Computed properties of Pd2Bi (P-62m)

The starting structure is a guess, made by putting other elements into another crystal's structure, and relaxing or resizing it with learned potentials.

Method
r2SCAN: meta-GGA DFT (our DFT code), gave the structure
HSE06: hybrid DFT (our DFT code), at the r2SCAN geometry
PBEsol: plane-wave DFT (our DFT code), relaxed for itself
PET-MAD-S 1.6: machine-learned potential, relaxed for itself

Computing times, on virtual CPUs of a shared AMD EPYC server
Method | k-points | One run
r2SCAN (our DFT code) | 5×5×10 | 92 s on 1 CPU
r2SCAN (VASP) | 5×5×10 | not given
PBEsol (our DFT code) | 5×5×10 | 49 s on 1 CPU
r2SCAN+SOC (our DFT code) | 5×5×10 | 86 s on 2 CPUs
HSE06 (our DFT code) | 5×5×10 | 65 s on 8 CPUs
HSEsol (our DFT code) | 5×5×10 | 61 s on 8 CPUs
PET-MAD-S 1.6 | n/a | under 1 s on 1 CPU
One run is the wall time to compute the 9-atom cell from scratch, at fixed geometry with those k-points, plus any analysis of its bands, orbitals and charges, which differs between methods.

HSE06 tends to make a metal's bands too wide and its moments too large, so a GGA is often nearer to measurement. The density of states is a broadened average over interpolated bands, and can be 20% or more from the value at the Fermi level itself.

Structure
The crystal is hexagonal, P-62m (No. 189), with a = 7.738 Å, c = 3.262 Å. Its sites are Pd 3f (0, 0.6331, 0), 3g (0, 0.2988, 1/2); Bi 1a (0, 0, 0), 2d (1/3, 2/3, 1/2).

Properties
Property | r2SCAN | HSE06 | PBEsol | PET-MAD-S 1.6
Formation energy (eV/atom) | −0.194 | n/a | −0.207 | −0.183
Volume per atom (Å³) | 18.79 | n/a | 18.26 | 18.81
Bulk modulus (GPa) | n/a | n/a | 128 | 111
Density of states at E_F (states/eV per atom) | 0.55 | 0.47 | 0.56 | n/a
Shear modulus (GPa) | n/a | n/a | 22 | 15
Debye temperature from elasticity (K) | n/a | n/a | 169 | 139
Highest phonon at Γ (cm⁻¹) | n/a | n/a | 160 | 155

It has no band gap in r2SCAN. It has none in HSE06 or HSEsol either.

Stability
At 0 K, PBEsol finds no imaginary vibration at the zone centre, though PET-MAD-S 1.6 finds a vibration that is very soft or unstable.